Relaxed structures from a DFT study of interstitial H at the coincidence interface of Pnma NiSi(010) with Ta-terminated WC-type TaN(0001)

They can include metastable forms and reference structures, such as a clean host or a free molecule. Learned potentials proposed many of the starting structures, and made any amorphous part.

A slab (HN57Ni72Si72Ta76), relaxed in r2SCAN with the first 58 atoms held:
278
Lattice="5.1101 5.5699 0 -15.3303 11.1397 0 0 0 34.4" pbc="T T F"
N -0.074 0.085 13.691
N -1.903 2.437 13.698
N 1.021 2.714 13.693
N -3.801 4.75 13.738
N -0.84 5.051 13.725
N 2.139 5.364 13.677
N 0.242 7.666 13.691
N -10.554 9.184 13.733
N -7.588 9.476 13.725
N -4.634 9.766 13.745
N -12.416 11.509 13.699
N -9.488 11.824 13.68
N -6.497 12.125 13.7
N -11.359 14.149 13.678
N -8.415 14.457 13.674
N -8.675 6.841 13.757
N -5.695 7.109 13.754
N -2.747 7.384 13.77
N -1.7 10.045 13.775
Ta 0.819 4.392 15.137
Ta 1.862 7.042 15.098
Ta -7.904 11.197 15.1
Ta -12.706 13.131 15.128
Ta -9.766 13.466 15.105
Ta -6.839 13.784 15.136
Ta -0.34 1.745 15.156
Ta -2.147 4.115 15.248
Ta 3.726 4.629 15.182
Ta -7.13 6.185 15.24
Ta -4.139 6.348 15.224
Ta -1.116 6.737 15.195
Ta -8.928 8.512 15.241
Ta -5.986 8.781 15.188
Ta -3.072 9.076 15.245
Ta -0.087 9.301 15.15
Ta -13.846 10.562 15.159
Ta -10.824 10.837 15.226
Ta -4.951 11.445 15.183
Si 2.403 5.701 17.246
Ni -6.505 12.171 17.19
Ni 1.123 1.718 17.268
Si -0.159 3.743 17.339
Ni 0.737 7.537 17.307
Si -10.601 8.76 17.346
Si -7.922 10.109 17.319
Si -12.514 11.301 17.301
Si -9.82 14.911 17.269
Ni -1.857 2.303 17.388
Si -2.525 5.937 17.367
Si -5.017 9.732 17.426
Si -2.6 10.581 17.409
Ni -8.991 12.522 17.361
Ni -11.563 13.456 17.361
Si -5.064 4.278 17.529
Ni -9.11 6.964 17.486
Ni -4.237 7.472 17.526
Ni -6.747 7.99 17.485
Ni -1.676 8.162 17.463
Ta -0.317 1.745 6.504
Ta -5.16 3.797 6.535
Ta -2.203 4.093 6.522
Ta 0.757 4.385 6.508
Ta 3.72 4.674 6.5
Ta -7.036 6.135 6.544
Ta -4.082 6.434 6.542
Ta -1.127 6.73 6.529
Ta 1.832 7.024 6.513
Ta -8.913 8.476 6.529
Ta -5.958 8.771 6.54
Ta -3.004 9.069 6.544
Ta -13.758 10.533 6.501
Ta -10.797 10.822 6.509
Ta -7.837 11.113 6.519
Ta -4.88 11.408 6.535
Ta -12.685 13.173 6.5
Ta -9.722 13.462 6.502
Ta -6.761 13.753 6.514
N -0.048 0.083 7.969
N -1.935 2.432 7.981
N 1.026 2.723 7.971
N -3.819 4.775 8.005
N -0.861 5.069 7.99
N 2.1 5.362 7.974
N -8.652 6.82 8.007
N -5.698 7.114 8.014
N -2.743 7.412 8.011
N 0.214 7.707 7.996
N -10.532 9.165 7.986
N -7.575 9.456 7.999
N -4.619 9.752 8.011
N -1.666 10.049 8.014
N -12.418 11.513 7.971
N -9.458 11.803 7.977
N -6.498 12.096 7.99
N -11.344 14.153 7.967
N -8.382 14.444 7.972
Ta -0.329 1.746 9.38
Ta -5.173 3.797 9.415
Ta -2.214 4.091 9.402
Ta 0.746 4.385 9.385
Ta 3.705 4.677 9.376
Ta -7.054 6.139 9.427
Ta -4.097 6.434 9.424
Ta -1.139 6.729 9.409
Ta 1.821 7.023 9.388
Ta -8.934 8.484 9.41
Ta -5.976 8.777 9.42
Ta -3.021 9.071 9.427
Ta -13.776 10.539 9.378
Ta -10.817 10.83 9.387
Ta -7.858 11.123 9.395
Ta -4.899 11.416 9.414
Ta -12.701 13.177 9.376
Ta -9.742 13.469 9.376
Ta -6.782 13.762 9.39
N -0.055 0.083 10.825
N -1.933 2.433 10.835
N 1.021 2.723 10.825
N 2.1 5.359 10.825
N -10.544 9.173 10.845
N -12.426 11.514 10.828
N -9.472 11.806 10.831
N -6.507 12.104 10.843
N -11.352 14.155 10.82
N -8.392 14.45 10.824
N -3.821 4.771 10.867
N -0.863 5.066 10.851
N -8.66 6.827 10.871
N -5.705 7.114 10.878
N -2.748 7.409 10.877
N 0.211 7.704 10.851
N -7.586 9.46 10.856
N -4.627 9.754 10.873
N -1.673 10.047 10.881
Ta -0.326 1.746 12.269
Ta -5.168 3.787 12.303
Ta -2.205 4.087 12.304
Ta 0.755 4.381 12.273
Ta 3.706 4.676 12.267
Ta -7.055 6.138 12.331
Ta -4.094 6.426 12.326
Ta -1.135 6.72 12.303
Ta 1.833 7.02 12.264
Ta -8.935 8.492 12.311
Ta -5.978 8.777 12.313
Ta -3.019 9.065 12.332
Ta -13.778 10.54 12.27
Ta -10.822 10.831 12.289
Ta -7.861 11.127 12.272
Ta -4.901 11.421 12.305
Ta -12.703 13.176 12.261
Ta -9.748 13.473 12.254
Ta -6.784 13.772 12.279
Si -0.546 1.052 18.803
Ni 3.729 4.473 18.802
Si 2.021 2.976 18.875
Ni -14.126 10.654 18.91
Si -7.922 13.856 18.86
Si -3.301 3.028 19.013
Ni -1.589 4.533 19.007
Ni 0.964 5.11 18.954
Si -0.671 6.733 18.994
Ni -11.551 10.014 19.029
Si -10.633 12.146 18.974
Ni -4.059 5.279 19.217
Si -5.768 6.774 19.163
Si -8.236 8.351 19.19
Si -3.164 8.528 19.224
Ni -6.534 10.001 19.183
Si -5.615 12.188 19.241
Ni -1.458 10.082 19.287
Ni -9.001 10.61 19.254
Ni -3.973 10.689 19.326
Ni 1.034 1.654 20.54
Ni -1.58 2.325 20.52
Si 2.676 5.701 20.506
Ni -11.697 13.504 20.531
Si -10.002 14.998 20.545
Si 0.103 3.825 20.597
Si -12.573 11.314 20.608
Ni 0.977 7.246 20.678
Ni -9.124 12.817 20.682
Si -2.415 5.777 20.78
Ni -1.552 7.942 20.826
Si -10.054 9.385 20.783
Si -7.458 11.268 20.845
Ni -6.621 13.471 20.815
Si -4.974 3.886 20.85
Si -7.488 5.745 20.944
Ni -9.188 7.219 20.939
Ni -4.116 7.265 20.906
Ni -6.65 7.919 20.945
Si -4.988 9.443 20.924
Si -0.589 1.064 22.184
Si 1.998 2.924 22.194
Ni 3.671 4.45 22.184
Ni -14.212 10.728 22.243
Si -3.124 2.925 22.321
Ni -1.44 4.438 22.332
Ni 1.105 5.109 22.253
Si -10.789 12.258 22.277
Si -8.251 14.13 22.345
Si -0.569 6.63 22.407
Ni -11.669 10.056 22.355
Ni -9.116 10.721 22.414
Ni -3.997 5.129 22.498
Si -5.705 12.202 22.529
Si -5.688 6.651 22.608
Si -8.228 8.534 22.567
Si -3.119 8.518 22.551
Ni -6.549 10.028 22.595
Ni -1.436 10.028 22.588
Ni -4.002 10.692 22.607
Ni 1.026 1.675 23.883
Ni -1.504 2.307 23.886
Si 0.182 3.821 23.934
Si 2.703 5.634 23.909
Ni -11.782 13.531 23.909
Si -10.098 15.063 23.922
Ni 1.068 7.19 23.996
Si -12.59 11.348 23.975
Ni -9.222 12.885 23.989
Si -2.358 5.704 24.09
Si -10.137 9.469 24.067
Ni -6.686 13.541 24.101
Si -4.892 3.839 24.195
Ni -9.22 7.246 24.17
Ni -4.043 7.218 24.21
Ni -1.465 7.892 24.152
Si -7.562 11.353 24.166
Si -7.511 5.703 24.308
Ni -6.653 7.899 24.315
Si -4.984 9.422 24.292
Si -0.644 0.995 25.477
Ni -14.196 10.766 25.53
Si -2.933 2.826 25.61
Ni -1.324 4.43 25.614
Ni 3.619 4.399 25.584
Ni 1.159 4.991 25.598
Ni -9.21 10.772 25.651
Si -10.74 12.476 25.653
Si -8.306 14.213 25.676
Si 1.929 2.753 25.76
Si -0.411 6.571 25.77
Si -3.032 8.544 25.795
Si -8.402 8.633 25.816
Ni -11.716 10.206 25.777
Si -5.75 12.288 25.805
Ni -3.887 5.024 25.903
Si -5.599 6.544 25.919
Ni -1.304 9.979 25.943
Ni -6.662 10.111 25.887
Ni -4.055 10.748 25.896
Ni 1.422 7.007 27.223
Ni -6.761 7.948 27.182
Ni 0.695 1.358 27.28
Ni -3.97 7.236 27.308
Ni -1.372 7.781 27.345
Si -12.569 11.669 27.343
Ni -6.879 13.582 27.322
Ni -11.609 13.814 27.342
Si 0.044 3.611 27.401
Si -2.236 5.76 27.44
Si -10.185 9.493 27.447
Si -4.705 3.51 27.492
Si -7.566 5.964 27.531
Ni -9.345 7.42 27.471
Si -5.077 9.266 27.537
Si -8.012 11.505 27.533
Si -10.334 15.857 27.492
Si 2.303 4.766 27.622
Ni -2.398 3.567 27.715
Si -1.511 1.444 27.847
Ni -10.296 11.698 27.757
Ni -2.946 9.477 27.881
Ni -5.852 11.303 27.905
Si -9.234 13.721 27.906
H -5.014 12.328 28.787

A slab (HN57Ni72Si72Ta76), relaxed in r2SCAN with the first 58 atoms held:
278
Lattice="5.1101 5.5699 0 -15.3303 11.1397 0 0 0 34.4" pbc="T T F"
N -0.074 0.085 13.691
N -1.903 2.437 13.698
N 1.021 2.714 13.693
N -3.801 4.75 13.738
N -0.84 5.051 13.725
N 2.139 5.364 13.677
N 0.242 7.666 13.691
N -10.554 9.184 13.733
N -7.588 9.476 13.725
N -4.634 9.766 13.745
N -12.416 11.509 13.699
N -9.488 11.824 13.68
N -6.497 12.125 13.7
N -11.359 14.149 13.678
N -8.415 14.457 13.674
N -8.675 6.841 13.757
N -5.695 7.109 13.754
N -2.747 7.384 13.77
N -1.7 10.045 13.775
Ta 0.819 4.392 15.137
Ta 1.862 7.042 15.098
Ta -7.904 11.197 15.1
Ta -12.706 13.131 15.128
Ta -9.766 13.466 15.105
Ta -6.839 13.784 15.136
Ta -0.34 1.745 15.156
Ta -2.147 4.115 15.248
Ta 3.726 4.629 15.182
Ta -7.13 6.185 15.24
Ta -4.139 6.348 15.224
Ta -1.116 6.737 15.195
Ta -8.928 8.512 15.241
Ta -5.986 8.781 15.188
Ta -3.072 9.076 15.245
Ta -0.087 9.301 15.15
Ta -13.846 10.562 15.159
Ta -10.824 10.837 15.226
Ta -4.951 11.445 15.183
Si 2.403 5.701 17.246
Ni -6.505 12.171 17.19
Ni 1.123 1.718 17.268
Si -0.159 3.743 17.339
Ni 0.737 7.537 17.307
Si -10.601 8.76 17.346
Si -7.922 10.109 17.319
Si -12.514 11.301 17.301
Si -9.82 14.911 17.269
Ni -1.857 2.303 17.388
Si -2.525 5.937 17.367
Si -5.017 9.732 17.426
Si -2.6 10.581 17.409
Ni -8.991 12.522 17.361
Ni -11.563 13.456 17.361
Si -5.064 4.278 17.529
Ni -9.11 6.964 17.486
Ni -4.237 7.472 17.526
Ni -6.747 7.99 17.485
Ni -1.676 8.162 17.463
Ta -0.317 1.745 6.504
Ta -5.16 3.797 6.535
Ta -2.203 4.093 6.522
Ta 0.757 4.385 6.508
Ta 3.72 4.674 6.5
Ta -7.036 6.136 6.544
Ta -4.082 6.434 6.542
Ta -1.127 6.73 6.529
Ta 1.832 7.024 6.513
Ta -8.913 8.476 6.529
Ta -5.958 8.771 6.54
Ta -3.004 9.069 6.544
Ta -13.758 10.533 6.501
Ta -10.796 10.822 6.509
Ta -7.837 11.113 6.519
Ta -4.88 11.408 6.535
Ta -12.685 13.173 6.5
Ta -9.722 13.462 6.502
Ta -6.761 13.753 6.514
N -0.048 0.083 7.969
N -1.935 2.432 7.981
N 1.026 2.723 7.971
N -3.819 4.775 8.005
N -0.861 5.069 7.99
N 2.1 5.362 7.974
N -8.652 6.82 8.007
N -5.698 7.114 8.014
N -2.743 7.412 8.011
N 0.214 7.707 7.996
N -10.532 9.165 7.986
N -7.575 9.456 7.999
N -4.619 9.752 8.011
N -1.666 10.049 8.014
N -12.418 11.513 7.971
N -9.458 11.803 7.977
N -6.498 12.096 7.99
N -11.344 14.153 7.967
N -8.382 14.444 7.972
Ta -0.329 1.746 9.38
Ta -5.173 3.797 9.415
Ta -2.214 4.091 9.402
Ta 0.746 4.385 9.385
Ta 3.705 4.677 9.376
Ta -7.054 6.139 9.427
Ta -4.097 6.434 9.424
Ta -1.139 6.729 9.409
Ta 1.821 7.023 9.388
Ta -8.934 8.484 9.41
Ta -5.976 8.777 9.42
Ta -3.021 9.071 9.427
Ta -13.776 10.539 9.378
Ta -10.817 10.83 9.387
Ta -7.858 11.123 9.395
Ta -4.899 11.416 9.414
Ta -12.701 13.177 9.376
Ta -9.742 13.469 9.376
Ta -6.782 13.762 9.39
N -0.055 0.083 10.824
N -1.933 2.433 10.835
N 1.021 2.723 10.825
N 2.099 5.359 10.825
N -10.544 9.173 10.845
N -12.426 11.514 10.828
N -9.472 11.806 10.831
N -6.507 12.104 10.843
N -11.352 14.155 10.82
N -8.392 14.45 10.824
N -3.821 4.771 10.867
N -0.863 5.066 10.851
N -8.66 6.827 10.871
N -5.705 7.114 10.878
N -2.748 7.409 10.877
N 0.211 7.704 10.851
N -7.586 9.46 10.856
N -4.627 9.754 10.873
N -1.673 10.047 10.881
Ta -0.326 1.746 12.269
Ta -5.168 3.787 12.303
Ta -2.205 4.087 12.304
Ta 0.755 4.381 12.273
Ta 3.706 4.676 12.266
Ta -7.055 6.138 12.331
Ta -4.093 6.426 12.326
Ta -1.135 6.72 12.303
Ta 1.833 7.02 12.264
Ta -8.935 8.492 12.311
Ta -5.978 8.777 12.313
Ta -3.019 9.066 12.332
Ta -13.778 10.54 12.269
Ta -10.822 10.831 12.289
Ta -7.861 11.127 12.272
Ta -4.901 11.421 12.305
Ta -12.703 13.177 12.261
Ta -9.748 13.473 12.253
Ta -6.784 13.772 12.279
Si -0.548 1.056 18.805
Ni 3.727 4.475 18.8
Si 2.018 2.978 18.874
Ni -14.129 10.659 18.906
Si -7.915 13.854 18.852
Si -3.303 3.023 19.018
Ni -1.59 4.532 19.006
Ni 0.964 5.112 18.957
Si -0.669 6.737 18.998
Ni -11.552 10.013 19.028
Si -10.636 12.143 18.97
Ni -4.057 5.275 19.217
Si -5.767 6.77 19.163
Si -8.232 8.348 19.19
Si -3.154 8.52 19.228
Ni -6.531 9.993 19.184
Si -5.613 12.179 19.238
Ni -1.454 10.077 19.287
Ni -9 10.607 19.256
Ni -3.969 10.68 19.33
Ni 1.031 1.658 20.54
Ni -1.58 2.326 20.524
Si 2.671 5.702 20.508
Ni -11.699 13.507 20.524
Si -10.002 14.997 20.538
Si 0.101 3.83 20.603
Si -12.577 11.318 20.601
Ni 0.976 7.246 20.695
Ni -9.123 12.818 20.666
Si -2.408 5.772 20.783
Ni -1.545 7.937 20.839
Si -10.056 9.372 20.771
Si -7.453 11.27 20.837
Ni -6.623 13.467 20.811
Si -4.972 3.885 20.857
Si -7.481 5.733 20.949
Ni -9.186 7.21 20.931
Ni -4.11 7.256 20.907
Si -4.986 9.429 20.921
Ni -6.647 7.908 20.951
Si -0.589 1.066 22.187
Si 1.997 2.924 22.193
Ni 3.671 4.45 22.178
Ni -14.212 10.728 22.236
Si -3.117 2.923 22.334
Ni -1.438 4.438 22.339
Ni 1.103 5.108 22.267
Ni -11.67 10.056 22.341
Si -10.791 12.258 22.264
Si -8.257 14.129 22.332
Si -0.57 6.634 22.438
Ni -9.121 10.72 22.381
Ni -3.988 5.122 22.507
Si -5.702 12.195 22.52
Si -5.676 6.635 22.604
Si -8.239 8.531 22.559
Si -3.111 8.503 22.56
Ni -6.552 10.023 22.586
Ni -1.43 10.014 22.603
Ni -4.001 10.685 22.593
Ni 1.026 1.672 23.881
Ni -1.496 2.307 23.9
Si 0.175 3.823 23.948
Si 2.72 5.631 23.905
Ni -11.782 13.526 23.902
Si -10.096 15.06 23.912
Ni 1.083 7.191 24.017
Si -12.594 11.344 23.965
Ni -9.231 12.882 23.977
Si -2.348 5.687 24.115
Si -10.139 9.485 24.054
Si -7.585 11.351 24.139
Ni -6.69 13.544 24.079
Si -4.881 3.832 24.212
Ni -9.231 7.248 24.17
Ni -4.036 7.21 24.218
Ni -1.463 7.881 24.205
Si -7.524 5.702 24.299
Ni -6.65 7.891 24.277
Si -4.983 9.423 24.276
Si -0.643 0.989 25.493
Ni -14.197 10.754 25.524
Si -2.897 2.824 25.638
Ni 3.634 4.388 25.58
Ni 1.182 4.993 25.587
Si -10.749 12.451 25.642
Si 1.953 2.741 25.748
Ni -1.311 4.437 25.682
Ni -9.206 10.769 25.668
Si -8.302 14.205 25.658
Si -0.392 6.556 25.8
Si -3.081 8.584 25.788
Si -8.384 8.661 25.76
Ni -6.657 10.098 25.816
Ni -11.712 10.193 25.752
Si -5.8 12.269 25.779
Ni -3.892 5.019 25.924
Si -5.62 6.534 25.889
Ni -1.327 9.983 25.942
Ni -4.078 10.755 25.905
Ni -6.772 7.95 27.142
Ni 1.438 7.001 27.23
Ni 0.728 1.34 27.281
Ni -4.021 7.259 27.282
Ni -9.347 7.414 27.306
Ni -1.434 7.794 27.294
Si -12.545 11.631 27.348
Ni -6.872 13.575 27.31
Ni -11.594 13.789 27.334
Si -4.737 3.472 27.419
Si 0.118 3.584 27.367
Si -2.306 5.776 27.477
Si -7.597 5.977 27.532
Si -10.208 9.472 27.488
Si -10.331 15.851 27.497
Si 2.343 4.771 27.611
Si -5.111 9.27 27.571
Si -8.005 11.51 27.554
Si -1.486 1.463 27.846
Ni -2.419 3.573 27.783
Ni -10.281 11.687 27.763
Ni -2.979 9.498 27.898
Ni -5.863 11.292 27.862
Si -9.223 13.717 27.897
H -2.267 4.823 28.84

A slab (HN57Ni72Si72Ta76), relaxed in r2SCAN with the first 58 atoms held:
278
Lattice="5.1101 5.5699 0 -15.3303 11.1397 0 0 0 34.4" pbc="T T F"
N -0.074 0.085 13.691
N -1.903 2.437 13.698
N 1.021 2.714 13.693
N -3.801 4.75 13.738
N -0.84 5.051 13.725
N 2.139 5.364 13.677
N 0.242 7.666 13.691
N -10.554 9.184 13.733
N -7.588 9.476 13.725
N -4.634 9.766 13.745
N -12.416 11.509 13.699
N -9.488 11.824 13.68
N -6.497 12.125 13.7
N -11.359 14.149 13.678
N -8.415 14.457 13.674
N -8.675 6.841 13.757
N -5.695 7.109 13.754
N -2.747 7.384 13.77
N -1.7 10.045 13.775
Ta 0.819 4.392 15.137
Ta 1.862 7.042 15.098
Ta -7.904 11.197 15.1
Ta -12.706 13.131 15.128
Ta -9.766 13.466 15.105
Ta -6.839 13.784 15.136
Ta -0.34 1.745 15.156
Ta -2.147 4.115 15.248
Ta 3.726 4.629 15.182
Ta -7.13 6.185 15.24
Ta -4.139 6.348 15.224
Ta -1.116 6.737 15.195
Ta -8.928 8.512 15.241
Ta -5.986 8.781 15.188
Ta -3.072 9.076 15.245
Ta -0.087 9.301 15.15
Ta -13.846 10.562 15.159
Ta -10.824 10.837 15.226
Ta -4.951 11.445 15.183
Si 2.403 5.701 17.246
Ni -6.505 12.171 17.19
Ni 1.123 1.718 17.268
Si -0.159 3.743 17.339
Ni 0.737 7.537 17.307
Si -10.601 8.76 17.346
Si -7.922 10.109 17.319
Si -12.514 11.301 17.301
Si -9.82 14.911 17.269
Ni -1.857 2.303 17.388
Si -2.525 5.937 17.367
Si -5.017 9.732 17.426
Si -2.6 10.581 17.409
Ni -8.991 12.522 17.361
Ni -11.563 13.456 17.361
Si -5.064 4.278 17.529
Ni -9.11 6.964 17.486
Ni -4.237 7.472 17.526
Ni -6.747 7.99 17.485
Ni -1.676 8.162 17.463
Ta -0.317 1.745 6.504
Ta -5.16 3.797 6.535
Ta -2.203 4.093 6.522
Ta 0.757 4.385 6.508
Ta 3.72 4.674 6.5
Ta -7.036 6.136 6.544
Ta -4.082 6.434 6.542
Ta -1.127 6.73 6.529
Ta 1.832 7.024 6.513
Ta -8.913 8.476 6.529
Ta -5.958 8.771 6.54
Ta -3.004 9.069 6.544
Ta -13.758 10.533 6.501
Ta -10.796 10.822 6.509
Ta -7.837 11.114 6.519
Ta -4.88 11.408 6.534
Ta -12.685 13.173 6.5
Ta -9.722 13.462 6.502
Ta -6.761 13.753 6.514
N -0.048 0.083 7.969
N -1.935 2.432 7.981
N 1.026 2.723 7.971
N -3.819 4.775 8.005
N -0.861 5.069 7.99
N 2.1 5.362 7.974
N -8.652 6.82 8.007
N -5.698 7.114 8.014
N -2.743 7.412 8.011
N 0.214 7.707 7.996
N -10.532 9.165 7.986
N -7.575 9.456 7.999
N -4.619 9.752 8.011
N -1.666 10.049 8.014
N -12.418 11.513 7.971
N -9.458 11.803 7.977
N -6.498 12.096 7.99
N -11.344 14.153 7.967
N -8.382 14.444 7.972
Ta -0.329 1.746 9.38
Ta -5.173 3.797 9.415
Ta -2.214 4.091 9.402
Ta 0.746 4.385 9.385
Ta 3.705 4.677 9.376
Ta -7.054 6.139 9.427
Ta -4.097 6.434 9.424
Ta -1.139 6.729 9.409
Ta 1.821 7.023 9.388
Ta -8.934 8.484 9.41
Ta -5.976 8.777 9.42
Ta -3.021 9.071 9.427
Ta -13.776 10.539 9.378
Ta -10.817 10.83 9.387
Ta -7.858 11.123 9.395
Ta -4.899 11.416 9.414
Ta -12.701 13.177 9.376
Ta -9.742 13.469 9.376
Ta -6.782 13.762 9.39
N -0.055 0.083 10.824
N -1.933 2.433 10.835
N 1.021 2.723 10.825
N 2.099 5.359 10.825
N -10.544 9.173 10.845
N -12.426 11.514 10.828
N -9.472 11.806 10.831
N -6.507 12.104 10.843
N -11.352 14.155 10.82
N -8.392 14.45 10.824
N -3.821 4.771 10.867
N -0.863 5.066 10.851
N -8.66 6.827 10.871
N -5.705 7.114 10.878
N -2.748 7.409 10.877
N 0.211 7.704 10.851
N -7.586 9.46 10.856
N -4.627 9.754 10.873
N -1.673 10.047 10.881
Ta -0.326 1.747 12.269
Ta -5.168 3.787 12.303
Ta -2.205 4.087 12.304
Ta 0.754 4.381 12.273
Ta 3.706 4.676 12.266
Ta -7.055 6.138 12.331
Ta -4.094 6.426 12.326
Ta -1.135 6.72 12.303
Ta 1.833 7.02 12.264
Ta -8.935 8.492 12.311
Ta -5.978 8.777 12.313
Ta -3.019 9.066 12.332
Ta -13.778 10.54 12.27
Ta -10.822 10.831 12.289
Ta -7.861 11.127 12.272
Ta -4.901 11.421 12.305
Ta -12.703 13.177 12.261
Ta -9.748 13.473 12.254
Ta -6.784 13.772 12.279
Si -0.544 1.053 18.805
Ni 3.731 4.473 18.802
Si 2.023 2.972 18.878
Ni -14.126 10.655 18.909
Si -7.921 13.856 18.86
Si -3.3 3.029 19.011
Ni -1.588 4.532 19.005
Ni 0.966 5.108 18.953
Si -0.668 6.731 18.991
Ni -11.552 10.014 19.028
Si -10.635 12.146 18.975
Ni -4.058 5.28 19.213
Si -5.772 6.776 19.165
Si -8.233 8.349 19.191
Si -3.162 8.531 19.221
Ni -6.534 10.002 19.185
Si -5.618 12.189 19.241
Ni -1.458 10.083 19.286
Ni -9 10.61 19.262
Ni -3.975 10.689 19.327
Ni 1.035 1.653 20.547
Ni -1.578 2.325 20.518
Si 2.677 5.702 20.504
Ni -11.696 13.505 20.535
Si -10 15.002 20.548
Si 0.106 3.825 20.597
Si -12.575 11.312 20.61
Ni 0.979 7.245 20.676
Ni -9.124 12.821 20.679
Si -4.969 3.884 20.845
Si -2.411 5.777 20.776
Ni -1.548 7.941 20.82
Si -10.061 9.378 20.777
Si -7.453 11.271 20.849
Ni -6.624 13.469 20.819
Si -7.488 5.747 20.942
Ni -9.192 7.218 20.937
Ni -4.113 7.264 20.896
Si -4.991 9.441 20.924
Ni -6.652 7.92 20.954
Si -0.588 1.066 22.186
Si 2.001 2.924 22.198
Ni 3.67 4.454 22.181
Si -3.12 2.924 22.318
Ni -1.437 4.438 22.328
Ni 1.107 5.109 22.253
Ni -14.21 10.728 22.256
Si -10.795 12.257 22.277
Si -8.251 14.13 22.348
Si -0.566 6.632 22.404
Ni -11.67 10.058 22.359
Ni -9.123 10.72 22.389
Ni -3.989 5.127 22.493
Si -3.115 8.515 22.542
Si -5.702 12.208 22.541
Si -5.677 6.639 22.594
Si -8.241 8.533 22.573
Ni -6.553 10.027 22.602
Ni -1.43 10.021 22.576
Ni -4 10.692 22.599
Ni 1.031 1.68 23.886
Ni -1.502 2.313 23.885
Si 0.183 3.825 23.936
Si 2.702 5.634 23.91
Ni -11.782 13.529 23.918
Si -10.112 15.066 23.918
Ni 1.07 7.192 23.995
Si -12.576 11.349 23.995
Ni -9.237 12.882 23.982
Si -2.349 5.703 24.085
Ni -1.462 7.892 24.148
Si -10.142 9.488 24.076
Ni -6.693 13.548 24.114
Si -4.891 3.841 24.191
Ni -9.219 7.244 24.19
Ni -4.032 7.213 24.202
Si -7.598 11.346 24.153
Si -7.506 5.696 24.3
Ni -6.635 7.886 24.282
Si -4.956 9.411 24.278
Si -0.655 1.008 25.48
Ni -14.217 10.779 25.51
Si -2.933 2.833 25.608
Ni -1.323 4.437 25.618
Ni 3.616 4.403 25.594
Ni 1.158 4.997 25.603
Ni -9.212 10.751 25.705
Si -10.708 12.486 25.684
Si -8.339 14.229 25.664
Si 1.927 2.762 25.763
Si -0.411 6.58 25.772
Si -3.032 8.547 25.798
Si -8.362 8.658 25.765
Ni -6.631 10.078 25.802
Ni -11.721 10.221 25.815
Si -5.781 12.237 25.767
Ni -3.882 5.029 25.896
Si -5.595 6.543 25.904
Ni -1.304 9.983 25.944
Ni -4.053 10.734 25.907
Ni 1.417 7.02 27.224
Ni -6.756 7.952 27.157
Ni 0.688 1.37 27.276
Ni -3.973 7.238 27.305
Ni -9.333 7.409 27.297
Ni -1.38 7.794 27.343
Si -12.571 11.699 27.315
Ni -6.87 13.572 27.251
Ni -11.599 13.813 27.346
Si 0.046 3.62 27.403
Si -2.236 5.768 27.444
Si -7.952 11.574 27.439
Si -4.711 3.523 27.49
Si -7.583 5.973 27.515
Si -10.253 9.45 27.502
Si -10.323 15.865 27.493
Si 2.305 4.783 27.628
Si -5.082 9.252 27.594
Ni -2.403 3.578 27.715
Ni -10.265 11.678 27.814
Si -1.513 1.457 27.853
Ni -2.947 9.489 27.894
Ni -5.834 11.279 27.853
Si -9.223 13.732 27.9
H -10.242 10.398 28.861
